Relaxed point defects in Ba2Cu2O3 (C2/m)

Each is one defect in a periodic cell, named by the atoms that it adds and removes. Nearby atoms may have rearranged, and its site needn't be the most stable one. Unless it was free, the lattice is the bulk crystal's, which may come from another functional.

One O vacancy (Ba16Cu16O23), loosely relaxed in r2SCAN:
55
Lattice="1.2656 8.1464 -5.4384 1.2656 -8.1464 -5.4384 -12.0748 0 -5.4462" pbc="T T T"
O -8.006 0 -13.122
Ba -5.56 0.004 -12.413
Cu -9.4 -4.024 -12.002
Cu -9.376 -0.001 -12.006
Cu -9.399 4.02 -11.999
O -10.807 -3.889 -10.885
O -4.161 -2.003 -10.829
O -4.163 2.003 -10.828
Cu 1.583 -0.002 -10.07
Cu -5.454 -6.105 -9.702
Cu -5.571 -1.965 -9.671
Cu -5.571 1.964 -9.668
Cu -5.453 6.105 -9.702
Ba -2.559 0.003 -9.41
Ba -9.321 -6.039 -9.256
Ba -2.769 -4.034 -9.318
Ba -2.772 4.029 -9.318
Ba -9.324 6.04 -9.264
Ba -9.52 -1.962 -9.14
Ba -9.52 1.96 -9.142
O 0.087 0.001 -8.985
O -0.292 -4.051 -8.716
O -0.294 4.049 -8.719
O -6.845 -6.095 -8.618
O -6.997 -1.953 -8.619
O -6.998 1.95 -8.617
O -6.844 6.092 -8.617
O -2.698 -6.092 -7.708
O -2.544 -1.95 -7.708
O -2.544 1.952 -7.707
O -2.696 6.093 -7.708
O -9.25 -4.048 -7.607
O -9.25 4.051 -7.61
O -9.63 -0.001 -7.34
Ba -0.02 -1.96 -7.184
Ba -0.022 1.961 -7.181
Ba -0.219 -6.042 -7.065
Ba -0.213 6.043 -7.063
Ba -6.778 -4.035 -7.009
Ba -6.773 4.029 -7.007
Ba -6.987 0.001 -6.916
Cu -3.971 -1.964 -6.658
Cu -3.97 1.964 -6.656
Cu -4.09 -6.105 -6.625
Cu -4.088 6.105 -6.625
Cu -11.126 0.002 -6.254
O -5.38 -2.004 -5.499
O -5.38 2.003 -5.498
O 1.266 -0.001 -5.439
O 1.265 3.887 -5.44
Cu -0.143 -4.021 -4.327
Cu -0.167 0 -4.32
Cu -0.142 4.022 -4.324
Ba -3.984 0.002 -3.911
O -1.537 -0.002 -3.204

One O vacancy (Ba16Cu16O23, charge +1, atomic moments summing to 0.6 μB), loosely relaxed in r2SCAN:
55
Lattice="1.2656 8.1464 -5.4384 1.2656 -8.1464 -5.4384 -12.0748 0 -5.4462" pbc="T T T"
Cu -9.736 0.004 -12.538
Ba -5.479 0.012 -12.363
Cu -9.432 -4.061 -12.105
Cu -9.434 4.069 -12.101
O -10.773 -4.125 -10.876
O -4.092 -1.955 -10.856
O -10.618 0.005 -10.888
O -4.091 1.97 -10.855
O -10.782 4.136 -10.88
O 2.524 0.004 -10.845
Cu -5.577 -6.147 -9.677
Cu -5.506 -2.029 -9.714
Cu -5.504 2.039 -9.712
Cu -5.579 6.177 -9.674
Ba -9.386 -5.999 -9.411
Ba -9.372 -2.01 -9.355
Cu 1.365 0.003 -9.426
Ba -9.37 2.019 -9.355
Ba -9.383 6.014 -9.417
Ba -2.735 -4.076 -9.309
Ba -2.65 0.007 -9.259
Ba -2.737 4.085 -9.314
O -0.253 -4.066 -8.651
O -6.915 -2.05 -8.662
O -6.915 2.059 -8.664
O -0.252 4.081 -8.656
O -6.984 -6.199 -8.595
O -6.985 6.219 -8.592
O -0.154 0.005 -8.501
O -2.608 -6.131 -7.7
O -9.3 -4.08 -7.728
O -2.663 -2.047 -7.652
O -9.303 0.006 -7.674
O -2.663 2.063 -7.654
O -9.299 4.094 -7.735
O -2.611 6.144 -7.705
Ba -0.137 -6.134 -7.058
Ba -0.139 6.147 -7.057
Ba -6.837 -4.071 -7.024
Ba -0.211 -2.106 -6.95
Ba -6.826 0.01 -7.025
Ba -0.212 2.122 -6.954
Ba -6.839 4.082 -7.029
Cu -4.001 -6.126 -6.621
Cu -4.074 -2.039 -6.594
Cu -10.659 0.002 -6.556
Cu -4.076 2.058 -6.599
Cu -4.005 6.136 -6.626
O -5.485 -2.046 -5.442
O -5.484 2.064 -5.444
Cu -0.022 0.003 -4.363
Cu -0.116 -4.092 -4.284
Cu -0.112 4.109 -4.274
Ba -3.951 0.011 -3.919
O -1.437 0.005 -3.302

One O vacancy (Ba16Cu16O23, charge +2), relaxed in r2SCAN:
55
Lattice="1.2656 8.1464 -5.4384 1.2656 -8.1464 -5.4384 -12.0748 0 -5.4462" pbc="T T T"
Ba -5.349 0.003 -12.352
Cu -9.449 -4.056 -12.044
Cu -9.448 4.058 -12.037
O -4.028 -1.927 -10.852
O -4.03 1.929 -10.854
O -10.189 -0.001 -10.691
Cu -5.617 -6.184 -9.693
Cu -5.433 -2.016 -9.686
Cu -5.433 2.017 -9.685
Cu -5.616 6.184 -9.693
Cu 1.295 0 -9.556
Ba -9.421 -6.043 -9.39
Ba -9.419 6.043 -9.399
Ba -2.794 -4.121 -9.347
Ba -9.3 -2.077 -9.263
Ba -2.531 0.003 -9.309
Ba -9.294 2.074 -9.264
Ba -2.795 4.116 -9.348
O -0.304 -4.062 -8.672
O -0.304 4.062 -8.676
O -7.018 -6.24 -8.602
O -6.84 -2.103 -8.627
O -6.839 2.1 -8.625
O -7.017 6.238 -8.601
O 0.066 -0.003 -8.259
O -2.55 -6.164 -7.711
O -2.751 -2.043 -7.737
O -2.754 2.046 -7.737
O -9.309 4.203 -7.657
O -2.552 6.168 -7.715
O -9.304 -4.203 -7.645
O -9.255 0.001 -7.629
Ba -0.067 -6.2 -7.194
Ba -0.066 6.202 -7.197
Ba -6.817 -4.136 -6.999
Ba -6.784 0.002 -7.026
Cu 1.381 -0.001 -6.957
Ba -6.823 4.13 -7.001
Ba -0.454 -2.359 -6.802
Ba -0.457 2.361 -6.808
Cu -3.93 -6.162 -6.617
Cu -4.134 -2.041 -6.642
Cu -10.646 0.001 -6.562
Cu -4.137 2.042 -6.642
Cu -3.931 6.164 -6.62
O 1.248 -4.268 -5.43
O -5.484 -2.05 -5.417
O -5.485 2.053 -5.416
O 1.236 4.273 -5.441
Cu 0.214 0.001 -4.436
Cu -0.119 -4.199 -4.23
Cu -0.122 4.2 -4.23
Ba -3.938 0.005 -3.97
O -1.339 0.003 -3.577
O -0.042 0 -0.032

One O vacancy (Ba16Cu16O23, charge -2, atomic moments summing to 0.8 μB), loosely relaxed in r2SCAN:
55
Lattice="1.2656 8.1464 -5.4384 1.2656 -8.1464 -5.4384 -12.0748 0 -5.4462" pbc="T T T"
Cu -9.419 0.001 -12.523
Ba -5.507 0.004 -12.414
Cu -9.426 -4.093 -12.151
Cu -9.421 4.089 -12.135
O -10.769 -4.07 -10.901
O -4.148 -1.991 -10.868
O -4.152 1.996 -10.875
O -10.783 4.067 -10.903
Cu -5.52 -2.05 -9.679
Cu -5.518 2.056 -9.679
Cu -5.564 -6.123 -9.621
Cu -5.564 6.125 -9.618
Ba -9.325 -1.937 -9.519
Cu 1.353 -0.001 -9.458
Ba -9.32 1.937 -9.512
Ba -9.429 -6.022 -9.363
Ba -9.427 6.027 -9.363
Ba -2.717 -4.064 -9.273
Ba -2.754 0.004 -9.255
Ba -2.711 4.063 -9.279
O -0.304 0.002 -8.717
O -0.237 4.111 -8.652
O -7.005 -6.114 -8.578
O -0.246 -4.117 -8.646
O -6.884 -2.043 -8.562
O -6.88 2.042 -8.559
O -7.003 6.117 -8.571
O -9.322 -3.931 -7.828
O -9.318 3.937 -7.833
O -9.27 0 -7.747
O -2.58 -6.058 -7.632
O -2.648 -2.049 -7.628
O -2.645 2.057 -7.627
O -2.581 6.055 -7.633
Ba -0.115 -6.134 -6.975
Ba -6.927 -4.068 -6.971
Ba -0.069 -2.007 -7.041
Ba -0.072 2.01 -7.039
Ba -6.926 4.065 -6.968
Ba -0.116 6.13 -6.972
Ba -6.859 0.003 -6.941
Cu -4.027 -6.105 -6.612
Cu -4.054 -2.058 -6.555
Cu -10.628 -0.001 -6.615
Cu -4.05 2.061 -6.553
Cu -4.027 6.105 -6.611
O -12.027 -0.001 -5.452
O 1.22 0 -5.49
O -5.43 -2.047 -5.357
O -5.431 2.049 -5.361
Cu -0.104 -4.044 -4.295
Cu -0.146 0.001 -4.29
Cu -0.111 4.04 -4.288
Ba -4.042 0.002 -3.789
O -1.524 -0.002 -3.163

One O vacancy (Ba16Cu16O23, charge -1, atomic moments summing to 0.4 μB), loosely relaxed in r2SCAN:
55
Lattice="1.2656 8.1464 -5.4384 1.2656 -8.1464 -5.4384 -12.0748 0 -5.4462" pbc="T T T"
Cu -9.433 0.01 -12.423
Ba -5.469 -0.002 -12.423
Cu -9.427 -4.094 -12.117
Cu -9.429 4.1 -12.11
O -10.758 -4.094 -10.874
O -4.139 -1.988 -10.875
O -4.138 1.989 -10.874
O -10.777 4.096 -10.887
Cu -5.523 -2.049 -9.697
Cu -5.521 2.05 -9.696
Cu -5.568 -6.129 -9.645
Cu -5.566 6.13 -9.644
Cu 1.301 0.004 -9.511
Ba -9.327 -1.963 -9.444
Ba -9.325 1.963 -9.448
Ba -9.425 -6.06 -9.343
Ba -2.722 -4.061 -9.288
Ba -2.766 0.002 -9.27
Ba -2.72 4.06 -9.291
Ba -9.431 6.068 -9.343
O -0.301 -0.004 -8.693
O -0.231 4.085 -8.651
O -7.008 -6.129 -8.6
O -0.233 -4.085 -8.643
O -6.891 -2.062 -8.583
O -6.892 2.057 -8.587
O -7.009 6.127 -8.604
O -9.318 -4.001 -7.772
O -9.321 4.006 -7.784
O -2.585 -6.063 -7.654
O -9.275 0.001 -7.72
O -2.586 6.064 -7.655
O -2.636 -2.046 -7.627
O -2.639 2.05 -7.629
Ba -0.133 -6.128 -6.999
Ba -6.875 -4.076 -6.977
Ba -0.12 -2.017 -7.025
Ba -6.826 0 -6.972
Ba -0.121 2.02 -7.027
Ba -6.879 4.073 -6.979
Ba -0.133 6.126 -7
Cu -4.017 -6.109 -6.615
Cu -4.046 -2.056 -6.56
Cu -10.647 0 -6.607
Cu -4.048 2.056 -6.562
Cu -4.017 6.107 -6.614
O 1.26 -0.001 -5.483
O -5.444 -2.063 -5.392
O -12.038 0.002 -5.435
O -5.449 2.063 -5.396
Cu -0.107 -4.05 -4.296
Cu -0.123 0 -4.301
Cu -0.109 4.047 -4.289
Ba -4.035 0.001 -3.814
O -1.513 0 -3.193

One O vacancy (Ba16Cu16O23, charge +2), relaxed in HSE06:
55
Lattice="1.2656 8.1464 -5.4384 1.2656 -8.1464 -5.4384 -12.0748 0 -5.4462" pbc="T T T"
Ba -5.321 -0.001 -12.381
Cu -9.447 -4.058 -12.051
Cu -9.447 4.059 -12.05
O -4.037 -1.929 -10.866
O -4.039 1.93 -10.868
O -10.203 -0.001 -10.672
Cu -5.628 -6.172 -9.696
Cu -5.444 -2.02 -9.707
Cu -5.445 2.021 -9.708
Cu -5.628 6.172 -9.696
Cu 1.295 0 -9.567
Ba -9.41 -6.019 -9.4
Ba -9.407 6.017 -9.407
Ba -2.791 -4.117 -9.316
Ba -2.552 -0.001 -9.261
Ba -2.794 4.119 -9.316
Ba -9.284 -2.048 -9.243
Ba -9.284 2.046 -9.247
O -0.306 -4.061 -8.671
O -0.308 4.062 -8.673
O -7.031 -6.24 -8.596
O -6.846 -2.098 -8.63
O -6.846 2.097 -8.63
O -7.031 6.237 -8.597
O 0.066 -0.002 -8.266
O -2.535 -6.164 -7.704
O -9.305 -4.193 -7.669
O -2.746 -2.046 -7.724
O -2.748 2.048 -7.725
O -9.309 4.192 -7.677
O -2.537 6.167 -7.707
O -9.231 0.002 -7.624
Ba -0.064 -6.197 -7.214
Ba -0.067 6.199 -7.216
Ba -6.833 -4.128 -7.027
Ba -6.779 0 -7.047
Ba -6.836 4.129 -7.026
Cu 1.356 0 -6.934
Ba -0.457 -2.359 -6.835
Ba -0.458 2.361 -6.837
Cu -3.913 -6.158 -6.597
Cu -4.127 -2.051 -6.614
Cu -10.629 0.002 -6.557
Cu -4.128 2.053 -6.615
Cu -3.914 6.159 -6.599
O 1.237 4.264 -5.451
O 1.245 -4.26 -5.441
O -5.481 -2.062 -5.399
O -5.481 2.065 -5.398
Cu 0.199 0 -4.415
Cu -0.139 -4.201 -4.26
Cu -0.14 4.202 -4.262
Ba -3.927 0.001 -3.941
O -1.356 0.002 -3.547
O -0.011 0 -0.011

One O vacancy (Ba16Cu16O23, charge +1, atomic moments summing to 0.5 μB), loosely relaxed in HSE06:
55
Lattice="1.2656 8.1464 -5.4384 1.2656 -8.1464 -5.4384 -12.0748 0 -5.4462" pbc="T T T"
O -9.522 0.006 -16.277
Cu -9.735 0.01 -12.501
Ba -5.468 0.005 -12.401
Cu -9.422 -4.045 -12.089
Cu -9.423 4.056 -12.085
O -10.775 -4.117 -10.875
O -4.104 -1.946 -10.877
O -10.632 0.003 -10.85
O -4.103 1.963 -10.878
O -10.783 4.129 -10.88
Cu -5.59 -6.137 -9.698
Cu -5.508 -2.02 -9.729
Cu -5.507 2.034 -9.73
Cu -5.59 6.152 -9.698
Cu 1.319 0.007 -9.485
Ba -9.388 -6.012 -9.396
Ba -9.385 6.026 -9.4
Ba -2.735 -4.071 -9.288
Ba -9.364 -1.999 -9.322
Ba -9.364 2.01 -9.327
Ba -2.734 4.089 -9.291
Ba -2.65 0.003 -9.234
O -6.913 -2.053 -8.661
O -6.912 2.065 -8.661
O -6.991 -6.194 -8.6
O -0.258 -4.064 -8.644
O -0.257 4.078 -8.648
O -6.992 6.207 -8.601
O -0.16 0.006 -8.497
O -2.599 -6.12 -7.702
O -9.295 -4.091 -7.732
O -2.659 -2.044 -7.659
O -9.279 0.009 -7.671
O -2.661 2.059 -7.661
O -9.295 4.105 -7.739
O -2.599 6.132 -7.702
Ba -0.142 -6.132 -7.076
Ba -6.813 0.005 -7.056
Ba -0.144 6.147 -7.079
Ba -6.837 -4.075 -7.049
Ba -0.216 -2.099 -6.976
Ba -0.215 2.114 -6.975
Ba -6.841 4.093 -7.05
Cu -3.984 -6.131 -6.606
Cu -4.067 -2.048 -6.587
Cu -10.653 0.009 -6.561
Cu -4.068 2.062 -6.587
Cu -3.985 6.143 -6.606
O -5.476 -2.063 -5.437
O -5.476 2.078 -5.437
Cu -0.118 -4.089 -4.284
Cu -0.047 0.005 -4.346
Cu -0.119 4.103 -4.281
Ba -3.953 0.004 -3.882
O -1.467 0.007 -3.285

One O vacancy (Ba16Cu16O23), loosely relaxed in HSE06:
55
Lattice="1.2656 8.1464 -5.4384 1.2656 -8.1464 -5.4384 -12.0748 0 -5.4462" pbc="T T T"
O -9.467 0.001 -16.273
Ba -5.558 0.002 -12.39
Cu -9.287 0.004 -12.229
Cu -9.41 -4.094 -12.083
Cu -9.41 4.09 -12.073
O -10.77 -4.113 -10.875
O -4.148 -1.966 -10.89
O -4.15 1.974 -10.89
O -10.783 4.108 -10.881
Cu -5.582 -6.13 -9.694
Cu -5.518 -2.034 -9.71
Cu 1.209 0 -9.658
Cu -5.519 2.037 -9.709
Cu -5.582 6.133 -9.694
Ba -9.353 -1.986 -9.37
Ba -9.353 1.982 -9.371
Ba -9.42 -6.036 -9.335
Ba -2.707 -4.061 -9.258
Ba -2.707 4.061 -9.261
Ba -9.419 6.038 -9.341
Ba -2.715 0.001 -9.23
O -0.26 -0.001 -8.661
O -6.99 -6.187 -8.611
O -0.246 -4.077 -8.635
O -6.905 -2.052 -8.623
O -6.905 2.05 -8.621
O -0.244 4.076 -8.642
O -6.991 6.189 -8.611
O -9.298 4.041 -7.756
O -2.622 -6.101 -7.683
O -9.298 -4.038 -7.746
O -9.267 -0.001 -7.709
O -2.622 6.102 -7.683
O -2.632 -2.039 -7.631
O -2.632 2.043 -7.631
Ba -0.16 -6.121 -7.042
Ba -6.864 -4.077 -7.042
Ba -0.131 -2.005 -7.03
Ba -6.841 0 -7.037
Ba -0.13 2.008 -7.031
Ba -6.865 4.079 -7.045
Ba -0.16 6.119 -7.043
Cu -4.018 -6.125 -6.6
Cu -4.046 -2.053 -6.564
Cu -10.639 0 -6.596
Cu -4.045 2.056 -6.564
Cu -4.018 6.127 -6.601
O 1.259 -0.004 -5.451
O -5.455 -2.077 -5.416
O -5.455 2.079 -5.416
Cu -0.112 -4.071 -4.287
Cu -0.13 -0.001 -4.286
Cu -0.115 4.07 -4.282
Ba -3.968 0 -3.832
O -1.524 0 -3.182

One O vacancy (Ba16Cu16O23, charge -1, atomic moments summing to 0.3 μB), loosely relaxed in HSE06:
55
Lattice="1.2656 8.1464 -5.4384 1.2656 -8.1464 -5.4384 -12.0748 0 -5.4462" pbc="T T T"
Ba -5.466 -0.003 -12.434
Cu -9.307 0.016 -12.327
Cu -9.421 -4.105 -12.108
Cu -9.418 4.098 -12.097
O -10.775 -4.076 -10.893
O -4.15 -1.997 -10.879
O -4.149 1.997 -10.879
O -10.785 4.074 -10.897
Cu -5.594 -6.12 -9.673
Cu -5.519 -2.047 -9.689
Cu -5.517 2.049 -9.688
Cu -5.594 6.121 -9.673
Cu 1.228 0.002 -9.633
Ba -9.437 -6.021 -9.351
Ba -9.299 -1.954 -9.43
Ba -9.3 1.952 -9.431
Ba -2.707 -4.057 -9.252
Ba -2.706 4.056 -9.254
Ba -9.438 6.029 -9.347
Ba -2.747 0.001 -9.232
O -0.308 -0.004 -8.708
O -7.029 -6.145 -8.612
O -0.239 -4.068 -8.642
O -6.882 -2.061 -8.564
O -6.882 2.059 -8.566
O -0.238 4.07 -8.648
O -7.031 6.145 -8.615
O -9.319 -3.997 -7.782
O -9.321 3.997 -7.793
O -2.591 -6.068 -7.652
O -9.259 0.001 -7.731
O -2.59 6.068 -7.65
O -2.633 -2.035 -7.622
O -2.634 2.038 -7.623
Ba -0.111 -1.981 -7.05
Ba -0.106 1.984 -7.053
Ba -0.139 -6.114 -7.038
Ba -6.905 -4.083 -7.011
Ba -6.85 0.001 -7.005
Ba -6.908 4.084 -7.013
Ba -0.138 6.113 -7.038
Cu -4.009 -6.105 -6.589
Cu -10.635 0 -6.617
Cu -4.008 6.104 -6.587
Cu -4.044 -2.052 -6.546
Cu -4.044 2.053 -6.547
O 1.242 -0.002 -5.452
O -5.437 -2.069 -5.375
O -12.006 0 -5.429
O -5.441 2.071 -5.38
Cu -0.111 -4.052 -4.3
Cu -0.138 -0.001 -4.275
Cu -0.113 4.054 -4.295
Ba -4.014 0 -3.787
O -1.533 -0.001 -3.166

One O vacancy (Ba16Cu16O23, charge -2, atomic moments summing to 0.7 μB), loosely relaxed in HSE06:
55
Lattice="1.2656 8.1464 -5.4384 1.2656 -8.1464 -5.4384 -12.0748 0 -5.4462" pbc="T T T"
Cu -9.297 0.004 -12.444
Ba -5.476 0.003 -12.427
Cu -9.418 -4.101 -12.151
Cu -9.419 4.099 -12.15
O -10.786 -4.063 -10.922
O -4.153 -2.001 -10.863
O -4.157 2.007 -10.868
O -10.789 4.064 -10.923
Cu -5.52 -2.038 -9.676
Cu -5.519 2.041 -9.674
Cu -5.584 -6.122 -9.645
Cu 1.28 -0.001 -9.577
Cu -5.583 6.123 -9.642
Ba -9.304 -1.928 -9.497
Ba -9.3 1.929 -9.494
Ba -9.43 -5.985 -9.373
Ba -9.425 5.986 -9.372
Ba -2.701 -4.059 -9.234
Ba -2.738 0.002 -9.218
Ba -2.7 4.057 -9.239
O -0.306 0.002 -8.715
O -0.242 4.103 -8.65
O -7.022 -6.128 -8.587
O -0.244 -4.103 -8.649
O -6.88 -2.034 -8.553
O -7.02 6.131 -8.581
O -6.876 2.03 -8.546
O -9.316 -3.923 -7.849
O -9.259 0 -7.757
O -9.311 3.926 -7.845
O -2.589 -6.055 -7.627
O -2.638 -2.035 -7.621
O -2.638 2.041 -7.622
O -2.59 6.053 -7.628
Ba -0.071 -1.984 -7.054
Ba -0.073 1.986 -7.052
Ba -0.135 -6.113 -7.009
Ba -6.937 -4.062 -7.008
Ba -6.868 -0.002 -6.985
Ba -6.931 4.062 -7.006
Ba -0.137 6.112 -7.006
Cu -4.017 -6.104 -6.577
Cu -10.618 -0.002 -6.62
Cu -4.017 6.104 -6.576
Cu -4.042 -2.049 -6.535
Cu -4.041 2.05 -6.535
O 1.175 -0.002 -5.455
O -5.431 -2.061 -5.355
O -11.988 0 -5.431
O -5.43 2.06 -5.356
Cu -0.113 -4.034 -4.307
Cu -0.188 0 -4.265
Cu -0.112 4.04 -4.302
Ba -4.03 0 -3.749
O -1.555 -0.002 -3.121
